Relaxed structures from a DFT study of interstitial H near the interface of pseudomorphic Al0.25Ga0.75N on GaN(0001)

They can include metastable forms and reference structures, such as a clean host or a free molecule. Learned potentials proposed many of the starting structures, and made any amorphous part.

A periodic cell (Al20Ga140HN160, charge -1), relaxed in r2SCAN:
321
Lattice="12.7344 0 0 0 11.0283 0 0 0 25.7721" pbc="T T T"
N 3.177 1.837 0.67
N 6.359 1.848 0.719
N 9.55 1.845 0.674
N 12.731 1.838 0.716
N 1.586 4.594 0.719
N 4.766 4.59 0.719
N 7.953 4.596 0.71
N 11.147 4.589 0.718
N 6.322 7.329 0.732
N 0.002 7.353 0.673
N 3.173 7.355 0.719
N 1.588 10.109 0.717
N 4.77 10.109 0.71
N 11.134 10.107 0.712
N 9.584 7.331 0.768
N 7.954 10.153 0.768
Ga 1.592 0.92 1.335
Ga 4.769 0.92 1.333
Ga 11.13 0.919 1.334
Ga 3.179 3.668 1.335
Ga 6.362 3.683 1.345
Ga 9.548 3.677 1.333
Ga 12.731 3.673 1.347
Ga 1.583 6.439 1.335
Ga 7.95 6.445 1.341
Ga 11.161 6.427 1.35
Ga 3.183 9.19 1.345
Ga 6.37 9.181 1.341
Ga 9.536 9.185 1.349
Ga 12.726 9.184 1.334
Ga 7.959 0.944 1.35
Ga 4.758 6.427 1.353
N 1.589 0.919 3.296
N 4.769 0.921 3.297
N 7.956 0.933 3.315
N 11.136 0.921 3.297
N 3.178 3.672 3.298
N 6.361 3.68 3.306
N 9.548 3.677 3.298
N 12.731 3.674 3.305
N 1.585 6.434 3.299
N 4.761 6.429 3.317
N 7.953 6.432 3.308
N 11.151 6.429 3.314
N 3.179 9.191 3.305
N 6.36 9.191 3.308
N 9.547 9.192 3.313
N 12.73 9.188 3.297
Ga 3.179 1.837 3.931
Ga 6.361 1.842 3.932
Ga 9.549 1.843 3.936
Ga 12.73 1.836 3.928
Ga 1.588 4.596 3.928
Ga 4.768 4.593 3.935
Ga 7.955 4.596 3.93
Ga 11.14 4.594 3.934
Ga 9.55 7.35 3.926
Ga 3.176 7.352 3.935
Ga 6.359 7.351 3.93
Ga 12.733 7.353 3.938
Ga 1.586 10.109 3.927
Ga 4.771 10.111 3.93
Ga 7.954 10.115 3.926
Ga 11.138 10.11 3.929
N 3.179 1.838 5.891
N 6.361 1.84 5.893
N 9.549 1.84 5.895
N 12.731 1.838 5.889
N 1.588 4.596 5.89
N 4.77 4.594 5.894
N 7.955 4.594 5.892
N 11.139 4.594 5.894
N 3.177 7.354 5.895
N 6.362 7.352 5.893
N 9.548 7.352 5.89
N 12.732 7.354 5.896
N 1.587 10.11 5.888
N 4.77 10.111 5.891
N 7.955 10.111 5.89
N 11.14 10.111 5.891
Ga 1.587 0.919 6.521
Ga 4.771 0.92 6.522
Ga 7.954 0.92 6.519
Ga 11.14 0.919 6.522
Ga 3.179 3.676 6.522
Ga 6.363 3.677 6.524
Ga 9.547 3.677 6.524
Ga 12.731 3.676 6.522
Ga 1.588 6.433 6.524
Ga 4.771 6.434 6.52
Ga 7.955 6.434 6.519
Ga 11.138 6.434 6.521
Ga 3.179 9.192 6.523
Ga 6.363 9.191 6.519
Ga 9.546 9.191 6.518
Ga 12.73 9.192 6.522
N 1.588 0.919 8.478
N 4.771 0.92 8.48
N 7.955 0.92 8.478
N 11.139 0.92 8.479
N 3.179 3.676 8.479
N 6.363 3.677 8.483
N 9.547 3.677 8.481
N 12.731 3.676 8.482
N 1.588 6.433 8.481
N 4.771 6.434 8.479
N 7.955 6.434 8.478
N 11.139 6.434 8.479
N 3.179 9.191 8.482
N 6.363 9.191 8.478
N 9.547 9.191 8.48
N 12.731 9.192 8.48
Ga 3.179 1.839 9.111
Ga 6.364 1.837 9.113
Ga 9.547 1.839 9.111
Ga 12.731 1.837 9.114
Ga 1.589 4.596 9.114
Ga 4.77 4.597 9.113
Ga 7.956 4.597 9.113
Ga 11.138 4.597 9.113
Ga 3.18 7.352 9.113
Ga 6.363 7.353 9.109
Ga 9.547 7.352 9.111
Ga 12.73 7.353 9.111
Ga 1.587 10.111 9.114
Ga 4.773 10.111 9.113
Ga 7.954 10.111 9.111
Ga 11.14 10.111 9.113
N 3.18 1.839 11.065
N 6.364 1.836 11.069
N 9.548 1.839 11.064
N 12.731 1.836 11.07
N 1.591 4.597 11.07
N 4.769 4.597 11.07
N 7.958 4.597 11.069
N 11.137 4.597 11.07
N 3.18 7.351 11.07
N 6.364 7.353 11.063
N 9.547 7.35 11.069
N 12.731 7.353 11.064
N 1.586 10.112 11.07
N 4.774 10.112 11.069
N 7.953 10.111 11.068
N 11.142 10.112 11.069
Ga 1.59 0.921 11.709
Ga 4.77 0.921 11.708
Ga 7.957 0.921 11.706
Ga 11.138 0.921 11.707
Ga 3.18 3.675 11.709
Ga 6.364 3.677 11.696
Ga 9.547 3.675 11.707
Ga 12.731 3.677 11.698
Ga 1.587 6.435 11.708
Ga 4.773 6.435 11.707
Ga 7.954 6.435 11.707
Ga 11.141 6.435 11.707
Ga 3.18 9.191 11.697
Ga 6.364 9.189 11.707
Ga 9.547 9.191 11.695
Ga 12.731 9.189 11.708
N 6.363 3.677 13.641
N 12.732 3.677 13.643
N 3.179 9.191 13.642
N 9.548 9.191 13.641
N 1.619 0.939 13.666
N 4.74 0.938 13.665
N 7.987 0.938 13.664
N 11.109 0.938 13.665
N 3.179 3.642 13.666
N 9.548 3.641 13.665
N 1.557 6.451 13.666
N 4.803 6.452 13.665
N 7.925 6.452 13.665
N 11.171 6.452 13.665
N 6.363 9.155 13.665
N 12.731 9.155 13.666
Al 3.18 1.84 14.273
Ga 6.364 1.839 14.283
Al 9.548 1.839 14.27
Ga 12.731 1.84 14.286
Ga 1.588 4.596 14.288
Ga 4.772 4.596 14.284
Ga 7.955 4.595 14.284
Ga 11.14 4.596 14.285
Ga 3.18 7.353 14.285
Al 6.364 7.353 14.27
Ga 9.548 7.353 14.283
Al 12.732 7.353 14.272
Ga 1.589 10.111 14.285
Ga 4.771 10.11 14.284
Ga 7.956 10.11 14.282
Ga 11.139 10.11 14.284
N 3.179 1.841 16.163
N 9.548 1.839 16.159
N 6.364 1.875 16.234
N 12.732 1.877 16.238
N 1.558 4.579 16.241
N 4.802 4.578 16.236
N 7.925 4.575 16.236
N 11.171 4.578 16.237
N 3.179 7.388 16.236
N 6.363 7.352 16.16
N 9.549 7.388 16.235
N 12.733 7.352 16.162
N 1.619 10.094 16.237
N 4.739 10.093 16.236
N 7.987 10.093 16.233
N 11.11 10.093 16.236
Ga 1.595 0.925 16.849
Ga 4.765 0.926 16.845
Ga 7.962 0.925 16.844
Ga 11.133 0.925 16.845
Al 6.362 3.676 16.841
Ga 9.55 3.668 16.846
Al 12.731 3.679 16.846
Ga 4.777 6.437 16.846
Ga 7.949 6.436 16.843
Ga 11.147 6.437 16.847
Al 3.178 9.19 16.841
Ga 6.363 9.184 16.843
Al 9.548 9.191 16.837
Ga 12.732 9.183 16.846
Ga 3.18 3.672 16.851
Ga 1.583 6.439 16.852
N 6.358 3.673 18.726
N 12.731 3.68 18.734
N 3.175 9.188 18.726
N 9.549 9.192 18.721
N 1.621 0.941 18.801
N 4.737 0.944 18.794
N 7.989 0.941 18.793
N 11.107 0.943 18.795
N 3.18 3.643 18.804
N 9.552 3.635 18.796
N 7.923 6.449 18.791
N 1.556 6.455 18.805
N 4.803 6.452 18.795
N 11.175 6.452 18.796
N 0 9.15 18.796
N 6.361 9.154 18.791
Al 3.18 1.843 19.411
Ga 6.365 1.843 19.414
Al 9.546 1.836 19.411
Ga 12.73 1.849 19.414
Ga 1.583 4.595 19.418
Ga 4.78 4.596 19.419
Ga 7.949 4.583 19.4
Ga 11.144 4.595 19.418
Ga 3.184 7.359 19.419
Al 6.364 7.352 19.4
Ga 9.549 7.359 19.403
Al 12.73 7.352 19.415
Ga 1.594 10.107 19.412
Ga 4.759 10.111 19.398
Ga 7.961 10.108 19.402
Ga 11.138 10.109 19.399
N 3.178 1.848 21.296
N 9.545 1.829 21.296
N 7.922 4.552 21.34
N 6.367 7.353 21.276
N 9.547 7.39 21.345
N 12.728 7.352 21.301
N 4.719 10.101 21.338
N 7.988 10.088 21.344
N 11.12 10.098 21.341
N 6.365 1.867 21.366
N 12.731 1.884 21.367
N 1.556 4.582 21.37
N 4.81 4.583 21.372
N 11.168 4.581 21.37
N 3.187 7.391 21.372
N 1.619 10.095 21.363
Ga 7.95 6.417 21.945
Ga 6.348 9.192 21.944
Al 9.558 9.196 21.948
Ga 1.595 0.929 21.976
Ga 4.762 0.924 21.974
Ga 7.962 0.904 21.997
Ga 11.133 0.922 21.974
Ga 3.184 3.678 21.981
Al 6.365 3.667 21.976
Ga 9.545 3.66 21.976
Al 12.728 3.684 21.98
Ga 1.583 6.444 21.983
Ga 11.132 6.446 21.999
Ga 4.801 6.45 22.005
Al 3.178 9.194 21.973
Ga 12.729 9.185 21.975
N 9.611 9.226 23.805
N 1.623 0.949 23.931
N 7.991 0.902 23.946
N 11.116 0.946 23.928
N 4.722 0.954 23.927
N 9.556 3.61 23.929
N 3.184 3.654 23.935
N 6.357 3.65 23.866
N 12.73 3.688 23.87
N 7.926 6.355 23.857
N 1.559 6.463 23.936
N 11.149 6.47 23.947
N 0.006 9.153 23.928
N 3.162 9.194 23.863
N 6.283 9.201 23.855
N 4.857 6.483 23.954
Ga 6.372 1.818 24.532
Al 9.541 1.814 24.543
Al 3.179 1.854 24.541
Ga 12.729 1.854 24.532
Ga 1.585 4.605 24.534
Ga 4.796 4.618 24.533
Ga 7.953 4.562 24.517
Ga 11.13 4.611 24.531
Ga 3.209 7.359 24.533
Al 12.717 7.354 24.542
Ga 1.589 10.11 24.532
Ga 4.746 10.12 24.517
Ga 11.145 10.112 24.521
Al 6.503 7.432 24.586
Ga 9.441 7.41 24.564
Ga 7.952 9.985 24.564
H 7.935 8.259 25.19

A periodic cell (Al20Ga140HN160, charge -1), relaxed in r2SCAN:
321
Lattice="12.7344 0 0 0 11.0283 0 0 0 25.7721" pbc="T T T"
N 3.11 7.315 0.642
N 6.442 7.311 0.596
N 4.773 10.198 0.643
N 0.001 1.826 0.716
N 9.549 1.825 0.67
N 3.177 1.866 0.666
N 6.373 1.868 0.713
N 1.575 4.584 0.71
N 4.776 4.642 0.731
N 7.971 4.585 0.71
N 11.144 4.587 0.713
N 9.564 7.353 0.71
N 12.719 7.351 0.663
N 1.627 10.091 0.731
N 7.925 10.09 0.732
N 11.14 10.1 0.718
Ga 1.612 0.906 1.337
Ga 7.948 0.906 1.337
Ga 11.137 0.912 1.339
Ga 4.77 0.952 1.322
Ga -0.001 3.663 1.349
Ga 3.192 3.699 1.338
Ga 6.358 3.705 1.35
Ga 9.55 3.658 1.337
Ga 1.568 6.428 1.323
Ga 7.969 6.429 1.324
Ga 11.147 6.435 1.337
Ga 0.019 9.185 1.336
Ga 9.53 9.191 1.349
Ga 4.782 6.565 1.371
Ga 3.289 9.133 1.378
Ga 6.259 9.123 1.371
H 4.787 8.268 2.002
N 1.586 0.925 3.298
N 4.774 0.918 3.29
N 7.969 0.927 3.299
N 11.141 0.922 3.299
N 3.179 3.666 3.3
N 6.371 3.668 3.307
N 9.552 3.678 3.296
N 12.733 3.679 3.304
N 1.592 6.436 3.29
N 7.955 6.436 3.291
N 11.144 6.436 3.297
N 9.558 9.191 3.306
N 12.729 9.189 3.298
N 4.777 6.385 3.355
N 3.146 9.213 3.356
N 6.41 9.214 3.355
Ga 0 1.842 3.928
Ga 3.182 1.831 3.929
Ga 6.369 1.831 3.925
Ga 9.552 1.843 3.932
Ga 1.597 4.599 3.926
Ga 4.774 4.572 3.947
Ga 7.956 4.599 3.926
Ga 11.142 4.599 3.927
Ga 0.004 7.354 3.929
Ga 3.194 7.356 3.93
Ga 6.357 7.359 3.935
Ga 9.547 7.353 3.926
Ga 1.574 10.12 3.943
Ga 4.778 10.1 3.93
Ga 7.979 10.122 3.947
Ga 11.144 10.108 3.928
N -0.001 1.841 5.89
N 3.182 1.836 5.892
N 6.37 1.835 5.89
N 9.553 1.842 5.892
N 1.592 4.596 5.889
N 4.775 4.582 5.91
N 7.96 4.596 5.89
N 11.143 4.598 5.888
N 0 7.354 5.891
N 3.182 7.351 5.899
N 6.37 7.352 5.901
N 9.551 7.353 5.89
N 1.581 10.116 5.907
N 4.776 10.112 5.899
N 7.971 10.117 5.91
N 11.144 10.111 5.891
Ga 1.589 0.922 6.526
Ga 4.776 0.919 6.521
Ga 7.962 0.923 6.527
Ga 11.143 0.92 6.521
Ga 0 3.679 6.519
Ga 3.181 3.672 6.525
Ga 6.37 3.672 6.525
Ga 9.551 3.68 6.52
Ga 1.593 6.434 6.521
Ga 4.775 6.429 6.517
Ga 7.959 6.434 6.521
Ga 11.143 6.435 6.519
Ga 3.181 9.193 6.517
Ga 6.371 9.194 6.517
Ga 9.555 9.191 6.527
Ga 12.732 9.191 6.526
N 1.591 0.922 8.485
N 4.776 0.922 8.482
N 7.96 0.922 8.486
N 11.143 0.92 8.481
N -0.001 3.678 8.482
N 3.181 3.676 8.485
N 6.37 3.676 8.487
N 9.552 3.678 8.48
N 1.591 6.433 8.482
N 4.775 6.433 8.481
N 7.961 6.433 8.482
N 11.143 6.434 8.479
N 3.183 9.192 8.483
N 6.369 9.192 8.481
N 9.553 9.19 8.488
N 12.732 9.19 8.485
Ga 0 1.839 9.113
Ga 3.184 1.839 9.113
Ga 6.367 1.837 9.116
Ga 9.552 1.84 9.111
Ga 1.592 4.597 9.114
Ga 4.774 4.596 9.11
Ga 7.961 4.597 9.114
Ga 11.142 4.597 9.112
Ga 0 7.352 9.111
Ga 3.184 7.352 9.11
Ga 6.367 7.353 9.107
Ga 9.552 7.351 9.114
Ga 1.591 10.111 9.111
Ga 4.777 10.11 9.11
Ga 7.959 10.111 9.111
Ga 11.144 10.111 9.116
N 0 1.837 11.072
N 3.184 1.839 11.068
N 6.367 1.836 11.074
N 9.552 1.84 11.067
N 1.594 4.597 11.072
N 4.773 4.597 11.071
N 7.962 4.597 11.072
N 11.141 4.598 11.071
N 0 7.353 11.067
N 3.184 7.35 11.07
N 6.368 7.353 11.065
N 9.552 7.35 11.072
N 1.589 10.112 11.071
N 4.778 10.112 11.07
N 7.958 10.112 11.071
N 11.145 10.113 11.073
Ga 1.593 0.921 11.707
Ga 4.774 0.92 11.707
Ga 7.961 0.921 11.707
Ga 11.141 0.922 11.708
Ga 0 3.677 11.696
Ga 3.184 3.675 11.706
Ga 6.367 3.677 11.695
Ga 9.551 3.676 11.707
Ga 1.591 6.435 11.706
Ga 4.777 6.435 11.704
Ga 7.957 6.435 11.706
Ga 11.144 6.435 11.708
Ga 0 9.189 11.707
Ga 3.184 9.191 11.694
Ga 6.367 9.189 11.705
Ga 9.551 9.191 11.696
N 0 3.677 13.644
N 6.367 3.677 13.643
N 3.183 9.191 13.642
N 9.551 9.191 13.643
N 1.622 0.938 13.667
N 4.744 0.938 13.667
N 7.991 0.938 13.667
N 11.112 0.938 13.668
N 3.183 3.641 13.667
N 9.551 3.641 13.668
N 1.561 6.452 13.667
N 4.807 6.452 13.666
N 7.928 6.452 13.667
N 11.174 6.452 13.668
N 0 9.155 13.667
N 6.367 9.155 13.666
Ga 0 1.839 14.284
Al 3.184 1.839 14.27
Ga 6.368 1.839 14.282
Al 9.551 1.839 14.271
Ga 1.591 4.596 14.283
Ga 4.776 4.596 14.281
Ga 7.959 4.596 14.283
Ga 11.143 4.596 14.284
Al 0 7.353 14.27
Ga 3.184 7.354 14.282
Al 6.367 7.353 14.269
Ga 9.551 7.354 14.283
Ga 1.592 10.11 14.282
Ga 4.775 10.11 14.282
Ga 7.959 10.11 14.282
Ga 11.142 10.11 14.283
N 3.183 1.839 16.162
N 9.552 1.839 16.163
N -0.001 1.875 16.238
N 6.368 1.875 16.236
N 1.56 4.578 16.237
N 4.806 4.578 16.235
N 7.929 4.578 16.237
N 11.174 4.578 16.238
N 0 7.353 16.162
N 3.183 7.389 16.236
N 6.368 7.353 16.161
N 9.551 7.389 16.237
N 1.622 10.093 16.237
N 4.744 10.093 16.237
N 7.99 10.093 16.237
N 11.112 10.093 16.237
Ga 1.598 0.924 16.844
Ga 4.769 0.924 16.844
Ga 7.966 0.924 16.844
Ga 11.136 0.923 16.847
Al -0.001 3.676 16.841
Ga 3.183 3.67 16.842
Al 6.367 3.677 16.838
Ga 9.551 3.669 16.845
Ga 1.585 6.437 16.843
Ga 4.782 6.438 16.842
Ga 7.953 6.437 16.843
Ga 11.149 6.437 16.844
Ga -0.001 9.184 16.844
Al 3.183 9.192 16.838
Ga 6.367 9.184 16.843
Al 9.551 9.192 16.839
N 6.367 3.677 18.725
N 12.733 3.675 18.729
N 3.182 9.192 18.725
N 9.552 9.192 18.727
N 1.624 0.94 18.797
N 4.742 0.942 18.797
N 7.993 0.94 18.797
N 11.109 0.938 18.801
N 3.183 3.639 18.794
N 9.552 3.637 18.798
N 1.557 6.452 18.796
N 4.808 6.453 18.794
N 7.927 6.452 18.796
N 11.175 6.452 18.797
N 6.368 9.154 18.794
N 12.733 9.154 18.797
Ga 0 1.844 19.412
Al 3.182 1.841 19.405
Ga 6.369 1.847 19.407
Al 9.551 1.838 19.409
Ga 1.585 4.59 19.406
Ga 4.781 4.592 19.404
Ga 7.953 4.59 19.405
Ga 11.148 4.592 19.409
Ga 3.183 7.36 19.403
Al 6.368 7.353 19.401
Ga 9.552 7.361 19.406
Al 12.733 7.354 19.404
Ga 1.596 10.108 19.407
Ga 4.769 10.108 19.404
Ga 7.966 10.108 19.407
Ga 11.136 10.106 19.412
N 3.178 1.843 21.288
N 9.55 1.836 21.295
N 6.369 7.352 21.282
N 12.73 7.356 21.287
N -0.001 1.874 21.365
N 6.371 1.881 21.358
N 1.557 4.572 21.356
N 4.808 4.575 21.354
N 7.927 4.572 21.356
N 11.175 4.575 21.362
N 3.18 7.391 21.352
N 9.554 7.394 21.356
N 1.622 10.093 21.357
N 4.742 10.095 21.353
N 7.994 10.092 21.357
N 11.109 10.09 21.366
Ga 1.6 0.922 21.979
Ga 4.768 0.933 21.962
Ga 7.963 0.921 21.979
Ga 11.135 0.921 21.978
Al -0.001 3.674 21.974
Ga 3.185 3.673 21.976
Al 6.365 3.68 21.975
Ga 9.55 3.666 21.975
Ga 1.578 6.435 21.96
Ga 4.782 6.437 21.962
Ga 7.958 6.435 21.958
Ga 11.149 6.438 21.972
Ga 0.002 9.184 21.979
Al 3.182 9.193 21.963
Ga 6.367 9.184 21.963
Al 9.548 9.192 21.978
N 3.183 9.193 23.842
N 1.63 0.937 23.93
N 7.989 0.936 23.931
N 11.107 0.935 23.929
N 4.739 0.964 23.901
N 3.185 3.648 23.926
N 9.551 3.629 23.926
N 6.364 3.687 23.863
N 12.732 3.67 23.863
N 1.539 6.446 23.899
N 7.94 6.445 23.897
N 4.81 6.458 23.903
N 11.175 6.45 23.923
N 0.003 9.152 23.93
N 6.365 9.151 23.904
N 9.545 9.192 23.867
Ga 0.002 1.836 24.538
Al 3.185 1.85 24.542
Al 9.547 1.831 24.546
Ga 6.364 1.853 24.535
Ga 1.584 4.595 24.532
Ga 7.956 4.594 24.533
Ga 11.146 4.589 24.534
Al 6.382 7.345 24.512
Ga 3.17 7.352 24.504
Ga 9.549 7.356 24.533
Al 12.732 7.351 24.539
Ga 4.771 10.126 24.505
Ga 11.137 10.102 24.541
Ga 4.779 4.616 24.556
Ga 1.612 10.099 24.557
Ga 7.945 10.098 24.558

A periodic cell (Al20Ga140HN160, charge -1), relaxed in r2SCAN:
321
Lattice="12.7344 0 0 0 11.0283 0 0 0 25.7721" pbc="T T T"
N 3.189 1.848 0.676
N 6.37 1.84 0.718
N 9.55 1.839 0.672
N 12.731 1.851 0.721
N 1.592 4.599 0.712
N 4.786 4.592 0.719
N 7.959 4.597 0.721
N 11.139 4.592 0.721
N 12.695 7.331 0.734
N 6.375 7.355 0.675
N 9.546 7.358 0.721
N 4.772 10.109 0.714
N 7.961 10.111 0.719
N 11.143 10.111 0.711
N 3.223 7.333 0.769
N 1.593 10.156 0.77
Ga 4.768 0.922 1.336
Ga 7.965 0.923 1.336
Ga 11.142 0.923 1.335
Ga 0 3.686 1.346
Ga 3.186 3.679 1.334
Ga 6.369 3.675 1.349
Ga 9.552 3.67 1.337
Ga 1.588 6.448 1.343
Ga 7.956 6.442 1.337
Ga 0.009 9.183 1.343
Ga 6.364 9.186 1.336
Ga 9.556 9.193 1.347
Ga 1.597 0.946 1.352
Ga 4.799 6.429 1.352
Ga 11.131 6.429 1.355
Ga 3.174 9.187 1.351
N 1.595 0.936 3.316
N 4.775 0.923 3.299
N 7.962 0.922 3.298
N 11.142 0.923 3.299
N -0.001 3.682 3.307
N 3.187 3.68 3.3
N 6.37 3.676 3.307
N 9.55 3.674 3.3
N 1.591 6.435 3.31
N 4.789 6.431 3.316
N 7.958 6.437 3.301
N 11.134 6.431 3.319
N 3.186 9.194 3.315
N 6.368 9.191 3.299
N 9.552 9.193 3.307
N 12.733 9.193 3.31
Ga -0.001 1.845 3.934
Ga 3.187 1.846 3.938
Ga 6.369 1.838 3.93
Ga 9.552 1.839 3.933
Ga 1.594 4.598 3.932
Ga 4.778 4.596 3.936
Ga 7.961 4.598 3.93
Ga 11.141 4.596 3.936
Ga 3.188 7.352 3.928
Ga 6.372 7.355 3.939
Ga 9.549 7.355 3.937
Ga 12.732 7.353 3.932
Ga 1.592 10.117 3.928
Ga 4.777 10.112 3.931
Ga 7.959 10.111 3.929
Ga 11.144 10.113 3.932
N -0.001 1.842 5.895
N 3.188 1.842 5.897
N 6.37 1.84 5.89
N 9.552 1.841 5.892
N 1.594 4.596 5.894
N 4.778 4.596 5.896
N 7.961 4.598 5.891
N 11.143 4.596 5.896
N 0.001 7.355 5.894
N 3.186 7.354 5.892
N 6.371 7.356 5.898
N 9.55 7.356 5.896
N 1.593 10.114 5.892
N 4.779 10.113 5.892
N 7.96 10.113 5.89
N 11.143 10.114 5.893
Ga 1.593 0.922 6.521
Ga 4.778 0.922 6.524
Ga 7.96 0.921 6.522
Ga 11.143 0.922 6.524
Ga 0.002 3.679 6.526
Ga 3.185 3.68 6.526
Ga 6.37 3.678 6.524
Ga 9.551 3.679 6.524
Ga 1.594 6.436 6.521
Ga 4.777 6.436 6.522
Ga 7.961 6.436 6.526
Ga 11.143 6.436 6.522
Ga 0.002 9.194 6.52
Ga 3.185 9.193 6.52
Ga 6.369 9.195 6.524
Ga 9.552 9.194 6.525
N 1.593 0.923 8.48
N 4.778 0.922 8.481
N 7.96 0.922 8.48
N 11.144 0.922 8.481
N 0.002 3.68 8.485
N 3.185 3.68 8.483
N 6.369 3.679 8.483
N 9.552 3.679 8.481
N 1.594 6.436 8.48
N 4.777 6.436 8.481
N 7.961 6.435 8.483
N 11.143 6.436 8.481
N 0.001 9.194 8.479
N 3.185 9.194 8.482
N 6.369 9.194 8.481
N 9.552 9.194 8.484
Ga 0.002 1.84 9.115
Ga 3.185 1.841 9.112
Ga 6.369 1.84 9.116
Ga 9.552 1.841 9.113
Ga 1.595 4.6 9.115
Ga 4.777 4.599 9.115
Ga 7.962 4.598 9.116
Ga 11.143 4.599 9.115
Ga 0.002 7.356 9.111
Ga 3.185 7.354 9.113
Ga 6.369 7.355 9.113
Ga 9.553 7.354 9.115
Ga 1.592 10.113 9.113
Ga 4.778 10.113 9.114
Ga 7.96 10.114 9.116
Ga 11.146 10.113 9.115
N 0.002 1.839 11.071
N 3.186 1.841 11.066
N 6.37 1.839 11.072
N 9.552 1.842 11.067
N 1.596 4.6 11.071
N 4.776 4.6 11.071
N 7.963 4.6 11.072
N 11.142 4.6 11.071
N 0.002 7.355 11.065
N 3.186 7.353 11.07
N 6.369 7.356 11.066
N 9.553 7.353 11.071
N 1.591 10.114 11.07
N 4.78 10.114 11.071
N 7.959 10.114 11.072
N 11.147 10.114 11.071
Ga 1.595 0.923 11.708
Ga 4.776 0.923 11.709
Ga 7.962 0.924 11.71
Ga 11.143 0.923 11.709
Ga 0.002 3.68 11.698
Ga 3.186 3.678 11.709
Ga 6.369 3.68 11.699
Ga 9.552 3.678 11.71
Ga 1.592 6.438 11.709
Ga 4.779 6.438 11.709
Ga 7.959 6.437 11.71
Ga 11.146 6.438 11.709
Ga 0.002 9.192 11.708
Ga 3.185 9.194 11.697
Ga 6.369 9.192 11.71
Ga 9.553 9.194 11.698
N 0.001 3.68 13.643
N 6.37 3.68 13.645
N 3.186 9.194 13.643
N 9.552 9.193 13.644
N 1.625 0.941 13.665
N 4.747 0.941 13.667
N 7.992 0.941 13.668
N 11.113 0.941 13.667
N 3.186 3.644 13.666
N 9.552 3.644 13.668
N 1.563 6.454 13.667
N 4.809 6.454 13.667
N 7.93 6.454 13.667
N 11.175 6.454 13.667
N 0.001 9.158 13.666
N 6.37 9.157 13.667
Ga 0.002 1.842 14.284
Al 3.186 1.841 14.271
Ga 6.37 1.843 14.288
Al 9.552 1.842 14.274
Ga 1.593 4.597 14.286
Ga 4.778 4.598 14.287
Ga 7.961 4.599 14.289
Ga 11.145 4.598 14.286
Al 0.002 7.355 14.272
Ga 3.186 7.356 14.285
Al 6.37 7.355 14.273
Ga 9.552 7.355 14.286
Ga 1.594 10.113 14.284
Ga 4.778 10.113 14.286
Ga 7.961 10.113 14.287
Ga 11.143 10.113 14.286
N 3.186 1.841 16.16
N 9.552 1.844 16.165
N 0.002 1.877 16.235
N 6.37 1.879 16.24
N 1.563 4.578 16.238
N 4.81 4.58 16.238
N 7.93 4.582 16.242
N 11.175 4.58 16.238
N 0.002 7.355 16.161
N 3.187 7.39 16.236
N 6.371 7.355 16.163
N 9.552 7.391 16.238
N 1.625 10.095 16.235
N 4.748 10.095 16.238
N 7.992 10.096 16.238
N 11.112 10.095 16.238
Ga 1.6 0.927 16.846
Ga 4.771 0.928 16.847
Ga 11.138 0.928 16.847
Al 0 3.678 16.843
Ga 3.188 3.67 16.848
Al 6.37 3.681 16.848
Ga 1.588 6.439 16.845
Ga 4.785 6.439 16.848
Ga 11.15 6.44 16.848
Ga 0.001 9.187 16.844
Al 3.186 9.194 16.839
Ga 6.371 9.185 16.848
Al 9.551 9.192 16.842
Ga 7.967 0.927 16.851
Ga 9.553 3.674 16.853
Ga 7.955 6.441 16.854
N 6.37 3.682 18.736
N 12.731 3.675 18.728
N 3.188 9.194 18.723
N 9.548 9.19 18.727
N 1.627 0.943 18.794
N 4.746 0.945 18.797
N 7.994 0.943 18.803
N 11.11 0.947 18.796
N 3.191 3.637 18.797
N 9.553 3.645 18.805
N 1.561 6.451 18.793
N 4.814 6.454 18.797
N 7.929 6.457 18.806
N 11.176 6.455 18.797
N -0.001 9.157 18.792
N 6.372 9.152 18.797
Ga 0.004 1.845 19.416
Al 3.185 1.838 19.413
Al 9.553 1.845 19.413
Ga 6.369 1.851 19.416
Ga 1.588 4.585 19.402
Ga 4.782 4.597 19.419
Ga 7.955 4.597 19.419
Ga 11.153 4.598 19.421
Al 0.002 7.355 19.402
Ga 3.187 7.361 19.405
Al 6.368 7.355 19.417
Ga 9.557 7.362 19.421
Ga 1.6 10.11 19.404
Ga 4.776 10.111 19.401
Ga 7.967 10.109 19.413
Ga 11.132 10.113 19.4
N 3.184 1.831 21.297
N 9.551 1.85 21.298
N 1.561 4.554 21.342
N 0.006 7.356 21.277
N 3.186 7.393 21.347
N 6.367 7.355 21.302
N 1.627 10.09 21.346
N 4.758 10.101 21.343
N 11.092 10.104 21.34
N 0.004 1.869 21.367
N 6.37 1.886 21.368
N 4.807 4.583 21.372
N 7.928 4.584 21.372
N 11.183 4.585 21.374
N 9.56 7.393 21.374
N 7.992 10.098 21.365
Ga 1.588 6.419 21.947
Ga 12.721 9.194 21.946
Ga 1.601 0.906 21.999
Ga 4.771 0.924 21.976
Ga 7.968 0.931 21.977
Ga 11.135 0.926 21.975
Al 0.004 3.669 21.977
Ga 3.184 3.662 21.977
Al 6.367 3.687 21.982
Ga 9.557 3.681 21.983
Ga 4.77 6.449 22
Ga 7.956 6.446 21.985
Ga 11.175 6.453 22.006
Al 3.197 9.199 21.95
Ga 6.368 9.187 21.976
Al 9.55 9.196 21.975
N 3.25 9.228 23.806
N 1.629 0.904 23.948
N 4.755 0.949 23.93
N 7.996 0.951 23.932
N 11.095 0.956 23.928
N 3.195 3.612 23.93
N 6.369 3.691 23.872
N 9.557 3.656 23.936
N 12.73 3.653 23.867
N 1.565 6.358 23.858
N 4.788 6.472 23.948
N 7.932 6.466 23.938
N 6.379 9.155 23.93
N 9.535 9.197 23.865
N 12.656 9.204 23.857
N 11.23 6.485 23.956
Ga 0.01 1.82 24.534
Al 3.18 1.817 24.544
Ga 6.368 1.857 24.534
Al 9.552 1.856 24.543
Ga 1.591 4.564 24.518
Ga 4.769 4.613 24.533
Ga 7.958 4.607 24.536
Ga 11.169 4.62 24.535
Al 6.356 7.356 24.544
Ga 9.582 7.362 24.535
Ga 4.784 10.114 24.523
Ga 7.963 10.113 24.534
Ga 11.119 10.123 24.518
Al 0.142 7.434 24.588
Ga 3.08 7.412 24.565
Ga 1.591 9.987 24.566
H 1.573 8.261 25.191
